Relaxed structures: P42/nmc ZrO2(100) on I-4 Cu2ZnSnS4(100)

3 cells of ZrO2(100) on 1 of Cu2ZnSnS4(100), with [001] along [010]; the film is strained by +3.7% and −0.2% in the plane and −0.3% along its normal. The learned potential PET-MAD placed the film on the substrate, for up to three pairs of terminations. DFT then relaxed up to 6 Å on each side of the interface, with the rest of the substrate held and the rest of the film rigid, and the same atoms of each slab alone.

The interface (18 Cu, 66 O, 36 S, 9 Sn, 9 Zn and 33 Zr atoms), relaxed in r2SCAN+rVV10:
171
Lattice="5.3958 0 0 0 10.7689 0 0 0 60.48" pbc="T T F"
S 1.429 9.623 7.597
S 3.938 6.584 7.661
Sn 2.661 8.156 8.91
Cu 0.255 10.191 9.303
Zn 5.148 5.97 9.361
Cu 2.686 2.675 10.128
S 1.24 1.166 10.454
S 4.138 4.163 10.507
S 1.423 6.748 10.604
S 4.058 9.38 10.585
Cu 2.729 5.372 11.881
Cu 0.019 8.05 11.865
Zn 2.709 10.719 11.879
Sn 0.029 2.676 11.97
S 4.102 6.687 13.181
S 1.262 9.462 13.219
S 3.975 1.28 13.344
S 1.463 4.11 13.315
Cu 0 0 14.608
Cu 2.698 2.692 14.608
Zn 0 5.385 14.608
Sn 2.698 8.077 14.608
S 1.393 1.3 15.878
S 3.968 4.085 15.913
S 1.305 6.684 16.035
S 4.125 9.469 16
Zn 2.698 0 17.305
Sn 0 2.692 17.305
Cu 2.698 5.385 17.305
Cu 0 8.077 17.305
S 4.091 6.684 18.576
S 1.27 9.469 18.611
S 4.003 1.3 18.733
S 1.428 4.085 18.698
Cu 0 0 20.003
Cu 2.698 2.692 20.003
Zn 0 5.385 20.003
Sn 2.698 8.077 20.003
S 1.393 1.3 21.274
S 3.968 4.085 21.308
S 1.305 6.684 21.431
S 4.125 9.469 21.396
Zn 2.698 0 22.701
Sn 0 2.692 22.701
Cu 2.698 5.385 22.701
Cu 0 8.077 22.701
S 4.091 6.684 23.972
S 1.27 9.469 24.006
S 4.003 1.3 24.129
S 1.428 4.085 24.094
Cu 0 0 25.399
Cu 2.698 2.692 25.399
Zn 0 5.385 25.399
Sn 2.698 8.077 25.399
S 1.437 1.267 26.669
S 3.923 4.126 26.693
S 1.287 6.688 26.83
S 4.137 9.457 26.794
Sn 5.357 2.667 27.998
Cu 2.662 5.384 28.142
Cu 5.346 8.031 28.153
Zn 2.707 10.715 28.156
S 3.959 6.755 29.446
S 1.346 9.341 29.408
S 1.257 4.129 29.476
S 4.18 1.189 29.553
Cu 2.715 2.668 29.939
Zn 0.249 5.893 30.624
Cu 5.222 10.211 30.687
Sn 2.674 8.14 31.15
S 3.763 9.913 32.244
S 1.401 6.557 32.356
O 2.517 0.824 34.749
O 2.515 4.36 34.742
O 2.532 7.962 34.742
O 5.027 0.818 34.79
O 5.026 4.395 34.763
O 5.03 7.933 34.827
Zr 3.655 2.581 35.109
Zr 3.675 6.163 35.102
Zr 3.678 9.763 35.052
Zr 1.036 0.791 36.293
Zr 1.029 4.378 36.293
Zr 1.046 7.973 36.304
O 2.228 9.77 36.528
O 2.239 2.59 36.588
O 5.007 2.605 36.616
O 5.005 6.143 36.626
O 2.237 6.166 36.559
O 5.006 9.774 36.598
O 0.55 0.789 38.372
O 0.558 4.378 38.378
O 0.548 7.973 38.371
O 3.27 0.787 38.53
Zr 4.212 2.585 38.545
O 3.273 4.381 38.543
Zr 4.211 6.175 38.547
O 3.266 7.972 38.52
Zr 4.22 9.766 38.534
Zr 1.599 0.789 40.205
O 2.617 2.585 40.204
O 5.315 2.587 40.205
Zr 1.599 4.379 40.205
O 2.617 6.174 40.204
O 5.315 6.176 40.205
Zr 1.599 7.969 40.205
O 2.617 9.764 40.204
O 5.315 9.766 40.205
O 0.577 0.781 41.997
O 3.275 0.784 41.995
Zr 4.296 2.58 41.998
O 0.577 4.371 41.997
O 3.275 4.374 41.995
Zr 4.296 6.17 41.998
O 0.577 7.96 41.997
O 3.275 7.964 41.995
Zr 4.296 9.76 41.998
Zr 1.599 0.789 43.789
O 2.617 2.585 43.788
O 5.315 2.587 43.789
Zr 1.599 4.379 43.789
O 2.617 6.174 43.788
O 5.315 6.176 43.789
Zr 1.599 7.969 43.789
O 2.617 9.764 43.788
O 5.315 9.766 43.789
O 0.577 0.781 45.581
O 3.275 0.784 45.58
Zr 4.296 2.58 45.582
O 0.577 4.371 45.581
O 3.275 4.374 45.58
Zr 4.296 6.17 45.582
O 0.577 7.96 45.581
O 3.275 7.964 45.58
Zr 4.296 9.76 45.582
Zr 1.599 0.789 47.373
O 2.617 2.585 47.372
O 5.315 2.587 47.373
Zr 1.599 4.379 47.373
O 2.617 6.174 47.372
O 5.315 6.176 47.373
Zr 1.599 7.969 47.373
O 2.617 9.764 47.372
O 5.315 9.766 47.373
O 3.265 0.79 49.04
Zr 4.214 2.586 49.028
O 3.265 4.38 49.04
Zr 4.214 6.176 49.028
O 3.265 7.97 49.04
Zr 4.214 9.766 49.028
O 0.548 0.79 49.207
O 0.548 4.38 49.207
O 0.548 7.969 49.207
O 2.192 2.583 51.044
O 4.965 2.585 50.964
O 2.192 6.173 51.044
O 4.965 6.175 50.964
O 2.192 9.762 51.044
O 4.965 9.764 50.964
Zr 1.009 0.788 51.304
Zr 1.009 4.378 51.304
Zr 1.009 7.967 51.304
Zr 3.641 2.584 52.495
Zr 3.641 6.173 52.495
Zr 3.641 9.763 52.495
O 4.995 0.792 52.796
O 4.995 4.381 52.796
O 4.995 7.971 52.796
O 2.504 0.788 52.86
O 2.504 4.378 52.86
O 2.504 7.968 52.86

The strained slab of P42/nmc ZrO2(100) alone (66 O and 33 Zr atoms), relaxed in r2SCAN+rVV10:
99
Lattice="5.3958 0 0 0 10.7689 0 0 0 32" pbc="T T F"
O 2.45 0.793 6.942
O 2.45 4.382 6.942
O 2.45 7.972 6.942
O 4.949 0.792 7.009
O 4.948 4.382 7.009
O 4.948 7.972 7.009
Zr 3.598 2.587 7.302
Zr 3.598 6.177 7.302
Zr 3.598 9.767 7.302
Zr 0.969 0.793 8.495
Zr 0.969 4.382 8.495
Zr 0.969 7.972 8.495
O 2.174 2.587 8.764
O 4.945 2.587 8.82
O 2.174 6.177 8.764
O 4.945 6.177 8.82
O 2.174 9.767 8.764
O 4.945 9.767 8.821
O 0.504 0.793 10.582
O 0.504 4.383 10.582
O 0.505 7.972 10.582
O 3.224 0.792 10.746
O 3.224 4.382 10.746
O 3.224 7.972 10.746
Zr 4.17 2.587 10.755
Zr 4.17 6.177 10.755
Zr 4.17 9.767 10.755
Zr 1.556 0.792 12.416
O 2.574 2.587 12.415
O 5.272 2.589 12.415
Zr 1.556 4.382 12.416
O 2.574 6.177 12.415
O 5.272 6.179 12.415
Zr 1.556 7.971 12.416
O 2.574 9.767 12.415
O 5.272 9.769 12.415
O 0.533 0.784 14.208
O 3.231 0.787 14.206
Zr 4.252 2.583 14.209
O 0.533 4.373 14.208
O 3.231 4.377 14.206
Zr 4.252 6.173 14.209
O 0.533 7.963 14.208
O 3.231 7.966 14.206
Zr 4.252 9.762 14.209
Zr 1.556 0.792 16
O 2.574 2.587 15.999
O 5.272 2.589 15.999
Zr 1.556 4.382 16
O 2.574 6.177 15.999
O 5.272 6.179 15.999
Zr 1.556 7.971 16
O 2.574 9.767 15.999
O 5.272 9.769 15.999
O 0.533 0.784 17.792
O 3.231 0.787 17.79
Zr 4.252 2.583 17.793
O 0.533 4.373 17.792
O 3.231 4.377 17.79
Zr 4.252 6.173 17.793
O 0.533 7.963 17.792
O 3.231 7.966 17.79
Zr 4.252 9.762 17.793
Zr 1.556 0.792 19.584
O 2.574 2.587 19.583
O 5.272 2.589 19.584
Zr 1.556 4.382 19.584
O 2.574 6.177 19.583
O 5.272 6.179 19.584
Zr 1.556 7.971 19.584
O 2.574 9.767 19.583
O 5.272 9.769 19.584
Zr 4.17 2.589 21.239
Zr 4.17 6.179 21.239
Zr 4.17 9.768 21.239
O 3.222 0.793 21.25
O 3.222 4.383 21.25
O 3.222 7.973 21.25
O 0.504 0.793 21.418
O 0.504 4.382 21.418
O 0.504 7.972 21.418
O 4.921 2.588 23.175
O 4.921 6.177 23.175
O 4.921 9.767 23.175
O 2.149 2.586 23.255
O 2.149 6.175 23.255
O 2.149 9.765 23.255
Zr 0.965 0.791 23.515
Zr 0.965 4.38 23.515
Zr 0.965 7.97 23.515
Zr 3.598 2.587 24.706
Zr 3.598 6.176 24.706
Zr 3.598 9.766 24.706
O 4.952 0.794 25.007
O 4.952 4.384 25.007
O 4.952 7.974 25.007
O 2.461 0.791 25.071
O 2.461 4.381 25.071
O 2.461 7.971 25.071

The interface (18 Cu, 66 O, 36 S, 9 Sn, 9 Zn and 33 Zr atoms), relaxed in r2SCAN+rVV10:
171
Lattice="5.3958 0 0 0 10.7689 0 0 0 57.6" pbc="T T F"
S 1.843 4.797 6.573
S 3.369 6.274 6.677
Sn 2.123 8.341 7.787
Zn 5.387 5.524 7.963
Cu 2.264 3.329 8.163
Cu 0.347 10.395 8.553
S 1.499 1.409 9.096
S 4.068 4.079 9.248
S 4.008 9.297 9.261
S 1.252 6.74 9.471
Cu 2.706 5.37 10.566
Zn 2.773 10.751 10.559
Sn 0.036 2.68 10.651
Cu 5.345 8.118 10.714
S 4.066 6.667 11.918
S 1.294 9.521 11.928
S 4.011 1.289 12.044
S 1.458 4.083 12.027
Cu 0 0 13.323
Cu 2.698 2.692 13.323
Zn 0 5.385 13.323
Sn 2.698 8.077 13.323
S 1.393 1.3 14.594
S 3.968 4.085 14.629
S 4.125 9.469 14.716
S 1.305 6.684 14.751
Zn 2.698 0 16.021
Sn 0 2.692 16.021
Cu 2.698 5.385 16.021
Cu 0 8.077 16.021
S 4.091 6.684 17.292
S 1.27 9.469 17.326
S 4.003 1.3 17.449
S 1.428 4.085 17.414
Cu 0 0 18.719
Cu 2.698 2.692 18.719
Zn 0 5.385 18.719
Sn 2.698 8.077 18.719
S 1.393 1.3 19.99
S 3.968 4.085 20.024
S 1.305 6.684 20.147
S 4.125 9.469 20.112
Zn 2.698 0 21.417
Sn 0 2.692 21.417
Cu 2.698 5.385 21.417
Cu 0 8.077 21.417
S 4.091 6.684 22.688
S 1.27 9.469 22.722
S 4.003 1.3 22.845
S 1.428 4.085 22.81
Cu 0 0 24.115
Cu 2.698 2.692 24.115
Zn 0 5.385 24.115
Sn 2.698 8.077 24.115
S 1.351 1.348 25.366
S 3.951 4.101 25.455
S 1.288 6.695 25.544
S 4.11 9.501 25.506
Zn 2.62 0.034 26.769
Sn 0.005 2.73 26.845
Cu 5.381 8.096 26.843
Cu 2.653 5.407 26.864
S 4.019 6.761 28.077
S 1.366 9.422 28.087
S 3.881 1.401 28.287
S 1.398 4.122 28.304
Cu 5.004 10.401 28.871
Cu 3.059 3.184 29.441
Zn 0.076 5.707 29.461
Sn 3.182 8.565 29.645
S 1.553 6.924 30.698
S 4.434 4.099 30.882
O 3.961 4.561 32.416
O 1.645 1.719 32.805
O 4.667 9.012 32.851
O 1.822 9.108 32.857
O 4.504 1.642 32.966
Zr 0.651 7.398 33.03
Zr 0.325 3.427 33.07
Zr 0.542 0.01 33.201
O 1.156 5.325 33.207
Zr 3.097 1.74 34.429
Zr 3.264 8.933 34.381
O 4.555 7.052 34.526
O 1.955 7.257 34.64
O 1.782 3.393 34.744
O 4.435 3.634 34.692
Zr 2.709 5.258 34.683
O 4.582 10.685 34.75
O 1.911 10.761 34.773
O 1.103 5.34 36.336
O 3.734 1.792 36.444
O 3.746 8.834 36.429
Zr 0.051 3.502 36.52
O 3.746 5.386 36.482
Zr 0.006 7.139 36.488
O 0.995 8.891 36.618
Zr 0.116 10.701 36.594
O 0.989 1.744 36.668
Zr 2.717 1.739 38.26
O 1.7 3.534 38.259
O 4.397 3.536 38.259
Zr 2.717 5.329 38.26
O 1.7 7.124 38.259
O 4.397 7.126 38.259
Zr 2.717 8.918 38.26
O 1.7 10.714 38.259
O 4.397 10.716 38.259
O 1.042 1.734 40.05
O 3.74 1.731 40.052
Zr 0.021 3.53 40.053
O 1.042 5.324 40.05
O 3.74 5.32 40.052
Zr 0.021 7.12 40.053
O 1.042 8.913 40.05
O 3.74 8.91 40.052
Zr 0.021 10.709 40.053
Zr 2.717 1.739 41.844
O 1.7 3.534 41.843
O 4.397 3.536 41.843
Zr 2.717 5.329 41.844
O 1.7 7.124 41.843
O 4.397 7.126 41.843
Zr 2.717 8.918 41.844
O 1.7 10.714 41.843
O 4.397 10.716 41.843
O 1.042 1.734 43.634
O 3.74 1.731 43.636
Zr 0.021 3.53 43.637
O 1.042 5.324 43.634
O 3.74 5.32 43.636
Zr 0.021 7.12 43.637
O 1.042 8.913 43.634
O 3.74 8.91 43.636
Zr 0.021 10.709 43.637
Zr 2.717 1.739 45.428
O 1.7 3.534 45.427
O 4.397 3.536 45.428
Zr 2.717 5.329 45.428
O 1.7 7.124 45.427
O 4.397 7.126 45.428
Zr 2.717 8.918 45.428
O 1.7 10.714 45.427
O 4.397 10.716 45.428
O 1.051 1.74 47.094
Zr 0.103 3.536 47.083
O 1.051 5.33 47.094
Zr 0.103 7.126 47.083
O 1.051 8.919 47.094
Zr 0.103 10.715 47.083
O 3.769 1.74 47.262
O 3.769 5.329 47.262
O 3.769 8.919 47.262
O 4.748 3.535 49.019
O 4.748 7.124 49.019
O 4.748 10.714 49.019
O 2.125 3.533 49.099
O 2.125 7.122 49.099
O 2.125 10.712 49.099
Zr 3.308 1.738 49.358
Zr 3.308 5.327 49.358
Zr 3.308 8.917 49.358
Zr 0.676 3.533 50.55
Zr 0.676 7.123 50.55
Zr 0.676 10.713 50.55
O 1.812 1.738 50.915
O 4.717 1.741 50.851
O 1.812 5.328 50.915
O 4.717 5.331 50.851
O 1.812 8.917 50.915
O 4.717 8.92 50.851
